Relaxed structures: amorphous Ge17S67Te16

A learned potential made each cell by melting and quenching, and DFT then relaxed it at 0 K.

A cell of the glass, with its volume free (Ge17S67Te16), relaxed in r2SCAN+rVV10:
100
Lattice="14.1651 0 0 0 14.1651 0 0 0 14.1651" pbc="T T T"
S 13.038 1.472 0.015
Ge 13.396 3.653 0.031
Te 7.746 12.298 0.031
Ge 6.254 4.416 0.172
S 4.094 3.965 0.428
S 5.235 10.395 0.591
Te 9.937 9.007 0.976
S 2.013 11.763 1.132
Te 3.49 5.964 1.676
S 8.906 11.184 1.778
S 7.446 3.571 1.874
S 10.435 5.05 2.128
S 13.62 3.861 2.236
Te 1.929 14.129 2.437
Te 13.893 6.21 2.45
Te 4.53 10.426 2.924
S 10.378 1.422 2.991
S 11.442 6.565 3.024
S 2.261 8.646 3.08
S 4.219 14.132 3.171
S 7.189 7.079 3.545
S 11.96 10.979 3.485
S 13.112 12.628 3.601
Ge 7.18 4.911 3.662
Ge 10.465 3.502 3.784
S 3.83 3.637 3.979
Te 6.942 11.411 3.983
S 1.142 1.777 4.158
S 7.294 0.764 4.571
Te 13.023 9.05 4.618
Te 4.598 7.619 4.713
Te 9.684 0.246 4.95
S 5.54 4.053 4.994
Te 2.102 5.064 5.004
S 8.782 4.162 5.117
S 2.428 8.822 5.098
S 12.176 3.627 5.2
Ge 4.033 13.407 5.303
S 12.744 13.59 5.433
S 9.565 9.768 5.634
Ge 0.686 0.352 5.725
S 5.322 11.636 5.837
S 1.994 12.675 5.801
Te 11.601 5.779 6.187
Te 7.818 8.185 6.278
S 13.711 6.637 6.358
S 11.335 9.096 6.449
Ge 6.634 0.983 6.668
S 4.436 0.919 6.773
S 5.064 6.502 6.989
S 2.276 4.225 7.264
S 0.434 3.341 7.471
Te 7.225 3.453 7.7
S 0.61 1.317 7.766
Te 13.696 11.139 7.816
S 7.725 13.623 7.959
S 10.839 2.915 8.31
S 4.496 7.726 8.517
S 0.64 9.116 8.483
S 11.546 4.788 8.569
S 7.892 9.164 8.65
S 1.003 12.595 8.983
S 6.313 12.615 9.004
S 9.052 2.706 9.226
S 5.608 2.967 9.394
Ge 6.413 7.909 9.696
S 3.219 0.745 10.146
S 7.602 6.016 10.058
S 11.505 8.63 10.199
Ge 13.737 8.522 10.332
S 0.089 6.328 10.369
S 9.493 11.657 10.574
S 14.049 12.18 10.731
S 0.042 2.503 10.751
S 11.482 0.466 10.871
Ge 6.148 4.559 10.915
S 6.437 13.378 10.926
S 4.237 5.546 11.398
Ge 4.272 13.54 11.533
Te 2.287 2.503 11.594
S 5.705 8.912 11.574
Ge 10.621 10.061 11.693
S 3.391 11.487 11.759
Ge 13.328 0.915 12.021
Ge 10.532 12.981 12.038
S 0.462 9.314 12.229
S 0.537 13.329 12.264
S 6.964 3.255 12.549
Ge 13.803 6.054 12.503
Ge 4.981 7.156 12.769
S 9.155 8.847 12.941
S 11.836 11.402 12.994
S 11.945 4.932 13.075
S 1.107 4.606 13.394
S 13.604 8.07 13.499
S 9.331 14.022 13.588
S 4.495 14.018 13.703
Ge 3.688 11.902 13.945
S 3.113 7.51 13.958
S 6.712 6.575 14.055

A cell of the glass, with its volume free (Ge17S67Te16), relaxed in r2SCAN+rVV10:
100
Lattice="14.2392 0 0 0 14.2392 0 0 0 14.2392" pbc="T T T"
S 12.163 2.375 0.253
S 6.227 6.059 0.364
S 2.355 11.731 0.437
Te 0.308 2.664 0.622
Ge 11.485 4.518 0.57
S 6.697 9.497 0.591
S 0.992 8.7 0.712
S 9.283 4.667 0.757
Ge 3.207 9.558 0.848
S 5.222 10.822 0.767
S 13.255 12.993 1.005
S 3.531 2.294 1.33
S 6.646 1.025 1.549
S 2.341 5.68 1.464
S 8.985 12.347 1.518
Ge 10.342 10.576 1.766
Ge 0.691 11.716 1.843
S 9.264 8.618 2.22
S 5.891 5.547 2.322
S 12.549 5.488 2.268
S 0.044 9.572 2.274
S 7.357 9.167 2.594
Te 4.561 0.611 2.723
Ge 3.914 6.528 2.793
Te 9.093 3.551 2.873
Te 13.864 1.386 2.966
S 3.829 8.741 3.011
S 11.574 11.199 3.555
S 1.633 12.545 3.696
Ge 8.858 12.752 3.709
S 6.674 12.799 4.118
Te 11.033 5.289 4.207
S 9.832 0.441 4.377
S 1.547 1.894 4.389
S 3.432 5.425 4.701
S 9.91 11.069 4.78
Te 11.633 8.029 4.894
Te 6.27 3.051 5.021
Te 1.265 8.484 5.02
Te 0.334 11.935 5.592
S 13.141 13.962 5.639
S 4.088 11.154 5.794
S 8.659 5.849 5.894
S 6.009 7.99 5.853
Ge 0.263 1.438 6.15
Ge 4.241 6.695 6.339
S 13.068 3.165 6.368
Te 8.577 3.487 6.441
S 13.492 7.799 6.351
Ge 6.664 12.845 6.354
S 4.712 2.041 6.569
Te 10.053 14.207 6.712
S 4.463 12.913 6.8
S 2.642 8.118 6.993
Ge 5.493 9.851 6.964
S 7.504 10.894 7.034
S 7.702 0.313 7.366
S 1.832 4.427 7.5
S 1.716 0.9 7.746
Te 9.795 7.067 7.762
S 5.193 5.431 7.916
Ge 3.904 3.612 7.976
Ge 13.147 3.297 8.574
S 14.171 12.379 8.958
S 4.958 9.942 9.15
S 2.967 10.569 9.164
S 0.875 4.128 9.286
S 11.661 10.288 9.332
Ge 0.362 0.279 9.418
S 12.594 1.241 9.367
S 11.564 4.559 9.465
S 8.581 5.971 9.591
S 1.075 7.662 9.819
S 4.181 3.016 10.134
S 7.009 7.173 10.115
Te 3.762 0.68 10.457
S 8.812 0.964 10.469
S 7.833 9.038 10.476
S 2.089 9.455 10.539
Te 6.93 13.508 10.451
Te 11.301 8.285 10.566
Ge 12.921 11.615 10.639
S 1.448 0.666 11.3
Te 12.159 3.512 11.641
S 0.509 6.976 11.625
S 9.297 8.874 11.855
S 11.709 12.995 11.944
S 1.719 5.385 12.177
S 14.13 10.68 12.252
S 8.849 1.551 12.377
S 7.128 2.681 12.616
S 6.676 13.295 12.807
S 12.126 5.592 12.967
S 3.804 8.267 13.289
S 5.025 4.931 13.386
Ge 12.631 11.702 13.545
Ge 5.956 1.047 13.635
S 3.712 1.414 13.696
Ge 3.176 6.198 13.685
S 11.39 9.956 14.17

A cell of the glass, with its volume free (Ge17S67Te16), relaxed in r2SCAN+rVV10:
100
Lattice="14.0752 0 0 0 14.0752 0 0 0 14.0752" pbc="T T T"
Ge 10.462 2.636 0.002
S 11.711 4.479 0.044
S 5.153 0.997 0.353
Ge 7.545 4.21 0.516
S 8.547 6.198 0.461
Te 11.773 11.323 0.459
S 2.767 13.117 0.522
Te 3.165 2.289 0.571
Te 2.397 9.654 0.725
S 9.36 11.708 0.76
S 1.258 11.821 0.961
S 4.29 4.371 1.102
S 11.638 7.788 1.271
Ge 10.552 5.815 1.369
S 10.34 1.548 1.961
S 1.369 5.342 2.218
Te 5.891 0.25 2.571
S 7.228 3.441 2.596
Te 4.006 12.262 2.609
S 6.597 9.576 2.73
S 12.149 12.021 2.723
S 10.719 8.644 2.93
Ge 9.372 3.111 3.22
Te 1.052 0.406 3.325
S 13.711 5.215 3.285
S 13.318 1.989 3.525
S 10.384 5.093 3.476
S 0.269 9.051 3.526
Te 2.899 6.753 3.552
Ge 12.291 10.033 3.789
Te 7.306 7.602 3.884
S 4.429 5.062 4.321
S 5.708 10.674 4.26
S 13.851 3.672 4.614
Te 7.947 12.831 5.046
S 0.334 12.986 5.068
Te 10.212 0.205 5.345
S 9.343 2.456 5.358
S 8.829 8.769 5.355
Te 4.587 8.852 5.543
S 0.965 9.142 5.49
S 2.565 10.335 5.648
S 2.475 2.187 5.705
S 11.835 10.681 5.898
S 12.379 7.156 5.959
S 3.383 0.475 6.455
Ge 4.076 4.943 6.522
S 9.425 5.512 6.85
Ge 1.417 13.607 6.934
S 6.198 4.434 7.095
S 13.77 6.146 7.062
S 2.454 3.581 7.219
S 3.207 6.921 7.17
Ge 8.788 7.623 7.252
Ge 12.004 8.919 7.317
S 4.946 11.762 7.485
Te 6.637 1.262 7.854
Te 7.086 12.52 7.929
S 12.879 4.63 8.104
S 0.072 0.888 8.185
S 6.82 7.825 8.263
S 1.467 11.864 8.333
S 10.336 2.438 8.512
S 10.109 8.841 8.516
Ge 9.91 4.653 8.865
Ge 6.579 5.708 8.901
S 13.525 8.874 8.961
S 11.968 12.114 9.233
Ge 3.339 6.91 9.42
Ge 13.992 13.081 9.367
S 11.836 5.48 9.682
S 1.381 6.082 9.938
S 3.612 9.042 9.932
S 5.943 1.584 10.115
S 9.403 1.593 10.158
S 8.186 4.938 10.25
S 4.903 5.604 10.331
Ge 12.679 10.359 10.426
Te 3.872 0.389 10.56
S 2.992 2.829 10.637
Te 5.697 12.038 10.629
S 9.421 10.848 11.073
S 10.669 0.503 11.316
Te 0.761 2.912 11.316
S 0.307 13.098 11.57
S 10.959 9.594 11.716
S 0.403 11.018 11.655
S 6.548 8.243 12.01
Ge 4.302 8.65 12.026
Ge 1.19 6.598 12.133
S 11.815 1.587 12.63
S 13.844 8.1 12.644
S 6.941 12.873 12.571
S 3.274 6.929 13.019
Ge 8.283 11.157 12.972
S 0.85 4.534 13.087
S 8.439 2.74 13.179
S 3.94 10.535 13.157
S 7.315 9.214 13.629
S 5.584 4.753 13.658

A cell of the glass, with its volume free (Ge17S67Te16), relaxed in r2SCAN+rVV10:
100
Lattice="14.1878 0 0 0 14.1878 0 0 0 14.1878" pbc="T T T"
S 10.497 9.768 0.195
S 5.605 3.47 0.299
S 3.175 11.435 0.333
S 11.09 6.253 0.792
S 12.698 13.083 0.852
S 0.755 5.094 1.004
Ge 13.696 3.188 1.215
S 7.855 1.2 1.355
Ge 6.324 13.73 1.449
S 4.213 0.304 1.548
S 10.767 13.048 1.594
S 0.852 1.482 1.816
Ge 3.979 8.026 1.959
Ge 10.793 10.833 2.112
Te 4.614 2.529 2.332
S 1.814 8.607 2.34
S 7.784 6.411 2.478
S 7.724 4.358 2.646
S 4.136 5.882 2.618
S 12.056 3.375 2.714
Ge 13.43 12.657 2.942
S 1.472 12.566 3.203
S 12.695 10.542 3.251
S 5.417 8.897 3.448
S 6.504 12.55 3.376
S 13.068 6.913 3.541
S 9.063 10.43 3.51
Ge 5.916 6.717 3.706
S 8.465 12.364 3.903
Ge 1.089 2.045 3.967
S 9.096 3.793 4.042
Te 10.802 7.452 4.023
S 1.09 4.306 4.103
Ge 13.091 4.737 4.112
S 12.385 0.089 4.16
S 1.967 9.275 4.235
S 3.049 1.791 4.98
S 13.797 0.991 5.314
S 1.692 12.497 5.294
Te 3.838 13.563 5.444
S 8.194 0.937 5.635
S 6.315 1.686 5.699
Te 2.383 7.277 5.706
Te 5.881 5.325 5.891
S 4.336 10.892 5.947
S 12.004 4.395 6.03
Te 8.589 5.1 6.06
S 11.094 8.273 6.3
Te 8.479 8.59 6.688
S 7.969 13.546 6.952
S 5.933 8.475 7.236
S 5.851 10.504 7.181
Te 12.264 11.206 7.168
Te 13.031 6.286 7.318
S 6.197 2.353 7.674
Te 0.555 3.964 7.756
S 2.425 8.47 7.765
S 13.066 13.287 8.152
S 10.164 11.351 8.32
Te 10.363 2.592 8.476
S 2.78 4.474 8.489
Te 2.64 12.556 8.569
Ge 7.317 0.657 8.686
S 2.839 0.749 8.871
Te 0.317 8.498 9.034
Ge 8.741 7.689 9.177
S 8.409 5.457 9.519
S 10.287 4.623 9.754
S 8.996 1.308 10
Te 13.694 2.024 10.094
S 10.718 8.137 10.093
S 6.11 13.61 10.092
Ge 13.524 12.655 10.243
S 7.019 8.647 10.301
Ge 10.591 10.373 10.267
S 0.24 6.479 10.358
Ge 4.373 0.783 10.488
S 1.438 11.931 10.538
Ge 2.983 3.924 10.655
S 5.015 2.911 10.788
S 12.578 10.792 11.14
S 4.561 10.713 11.512
S 8.818 11.038 11.501
S 12.998 0.138 11.589
S 1.299 2.835 11.609
S 8.024 9.22 11.997
S 3.489 5.655 12.052
Ge 1.539 6.701 12.165
S 3.478 0.082 12.406
S 1.494 8.877 12.698
Ge 4.529 12.408 12.997
Ge 3.51 9.675 13.188
S 10.169 5.408 13.292
S 14.103 5.797 13.448
S 12.721 2.717 13.458
Te 10.361 3.07 13.741
S 6.62 12.544 13.76
S 6.99 2.035 13.878
S 4.797 8.097 14.066
Te 12.272 8.139 14.099

A cell of the glass, with its volume free (Ge17S67Te16), relaxed in r2SCAN+rVV10:
100
Lattice="14.373 0 0 0 14.373 0 0 0 14.373" pbc="T T T"
Te 12.169 3.037 0.102
Ge 6.704 4.715 0.181
S 7.51 10.877 0.205
S 11.864 9.048 0.309
S 9.933 8.393 0.648
S 2.355 1.584 0.711
S 8.191 3.131 0.734
Te 11.043 5.547 0.713
S 1.093 9.053 0.848
S 2.962 12.187 1.153
Ge 3.709 3.291 1.268
S 2.597 5.091 1.898
S 11.92 0.09 2.048
S 6.646 5.802 2.139
S 0.907 1.785 2.212
S 1.149 12.368 2.167
S 5.093 2.089 2.585
Ge 8.316 4.351 2.609
Te 7.01 10.397 2.66
Ge 1.056 10.206 2.769
S 6.86 12.908 2.877
S 10.38 1.06 2.957
S 10.321 5.231 2.989
Te 9.375 8.944 2.984
S 13.231 7.833 3.08
S 11.836 12.671 3.1
S 13.504 4.515 3.301
Ge 1.305 4.415 3.616
S 13.401 9.782 3.658
S 2.886 9.593 3.933
S 1.753 2.233 4.027
Ge 5.667 3.143 4.444
S 3.9 13.208 4.368
S 7.907 3.238 4.49
S 5.958 13.293 4.629
S 11.181 1.347 4.843
S 4.446 4.959 4.946
Te 13.43 6.333 5.105
Ge 12.032 13.618 5.136
S 1.458 6.012 5.205
S 8.022 10.34 5.171
Te 3.015 11.333 5.588
S 14.211 13.9 5.571
Te 7.821 6.441 5.79
S 5.351 2.052 6.372
Te 8.81 13.027 6.386
Te 6.801 8.832 6.594
S 11.109 12.389 6.744
S 13.886 8.462 6.782
Ge 4.271 3.92 6.93
S 10.956 4.086 6.955
S 13.887 0.854 7.132
Te 11.569 8.412 7.44
S 8.848 0.803 7.536
S 2.15 3.542 7.468
S 12.771 4.819 7.569
S 2.877 14.29 7.659
Te 9.078 5.222 7.945
S 2.636 7.383 8.164
S 5.352 5.099 8.489
S 5.899 13.278 8.564
Ge 0.9 0.035 8.672
S 0.53 12.272 9.224
Ge 7.77 14.319 9.264
Ge 4.205 0.005 9.441
Te 0.592 7.972 9.409
Ge 2.509 2.912 9.588
Ge 3.695 6.078 9.609
S 3.513 10.379 9.904
S 4.582 2.121 9.981
Te 11.651 7.897 10.088
S 0.782 1.64 10.24
Te 12.868 5.285 10.224
S 12.045 13.733 10.275
S 10.904 3.64 10.422
S 8.817 12.703 10.377
S 12.303 11.657 10.82
Ge 2.122 11.881 10.773
S 7.736 1.456 10.904
S 2.38 4.734 10.852
S 5.009 7.305 10.931
S 3.312 13.663 11.372
Ge 3.447 8.784 11.464
S 7.964 4.712 11.575
S 1.512 7.76 11.732
Ge 9.194 14.363 11.828
S 11.463 0.327 11.928
S 9.891 3.882 12.122
S 10.802 11.23 12.086
S 0.892 11.288 12.523
S 13.065 5.942 12.706
S 7.61 6.093 13.016
S 14.001 4.285 13.427
S 4.166 9.529 13.444
Te 5.842 12.216 13.569
S 4.77 3.936 13.771
S 8.772 14.144 14.019
Ge 2.3 10.566 14.112
S 6.768 0.053 14.162
Te 11.694 11.399 14.338

A cell of the glass, with its volume free (Ge17S67Te16), relaxed in r2SCAN+rVV10:
100
Lattice="14.2743 0 0 0 14.2743 0 0 0 14.2743" pbc="T T T"
S 1.389 3.26 0.047
S 10.658 3.29 0.448
S 4.226 5.796 0.444
S 5.967 11.499 0.623
Te 9.604 7.853 0.717
S 4.929 7.525 1.333
S 9.235 11.588 1.388
Ge 6.365 1.299 1.593
S 8.542 0.857 1.657
S 14.157 10.486 2.333
S 5.925 10.545 2.433
S 10.783 12.422 2.441
S 3.31 0.894 2.463
S 1.083 12.124 2.501
S 5.978 3.265 2.597
S 5.04 14.052 2.585
S 13.664 6.72 2.713
S 8.623 8.113 2.9
Ge 8.161 10.335 2.92
S 13.972 13.572 2.971
S 12.816 3.582 3.236
S 11.933 1.717 3.548
S 11.803 7.052 3.46
Ge 4.155 2.595 3.677
S 2.435 7.331 3.793
S 2.518 4.127 3.896
S 9.368 4.124 4.16
S 2.706 9.371 4.25
Ge 11.437 4.979 4.318
S 13.476 10.271 4.29
S 0.634 6.769 4.437
Ge 9.843 12.931 4.411
S 8.555 0.476 4.798
Ge 10.123 2.097 4.82
Ge 13.363 12.483 4.853
S 8.594 11.16 4.956
S 0.923 1.675 5.403
S 6.233 8.657 5.468
S 4.698 11.817 5.635
S 4.707 1.892 5.687
S 2.716 4.668 5.889
S 11.498 13.171 5.872
Te 6.02 6.476 6.435
Te 1.759 9.618 6.408
Ge 2.692 2.501 6.528
S 11.981 5.225 6.51
S 0.624 12.831 6.461
S 0.071 0.521 6.855
Ge 5.32 10.13 6.937
S 10.583 2.209 7.014
S 12.337 3.252 6.979
Te 8.572 6.286 7.464
Te 3.92 13.099 7.521
S 6.053 14.187 7.776
S 3.608 9.112 7.946
Te 12.262 10.003 7.925
S 6.935 10.542 8.46
S 2.488 2.145 8.682
Te 4.676 3.29 9.147
Ge 6.909 12.692 9.149
Te 7.983 3.686 9.227
S 9.114 13.055 9.225
S 10.852 8.625 9.266
S 14.251 9.956 9.269
Te 3.652 5.79 9.385
S 12.273 12.982 9.393
S 1.263 13.342 10.048
S 10.872 1.929 10.186
Te 8.323 6.328 10.214
Te 13.043 0.855 10.393
Ge 13.883 11.856 10.425
S 12.968 5.573 10.52
Ge 9.281 0.484 10.688
S 7.433 1.771 10.677
S 4.44 14.188 10.8
S 13.75 3.738 11.033
Te 10.159 9.872 11.238
S 6.068 13.026 11.238
S 2.418 5.373 11.462
Ge 2.708 13.015 11.72
S 3.331 10.901 11.821
S 4.99 7.848 11.948
Te 11.319 5.95 12.247
Te 12.45 9.347 12.626
S 13.53 11.537 12.613
S 9.428 13.837 12.723
Te 2.743 2.011 12.797
Ge 3.28 6.804 12.93
S 9.226 3.242 13.267
Ge 13.7 3.756 13.337
S 1.633 8.239 13.527
S 2.214 14.013 13.641
Ge 8.346 1.223 13.744
S 6.108 1.368 13.651
S 7.879 6.73 13.745
S 7.091 10.251 13.702
Ge 6.156 8.185 13.813
S 13.107 5.816 13.912
S 12.247 2.186 14.069
Te 2.943 10.163 14.083
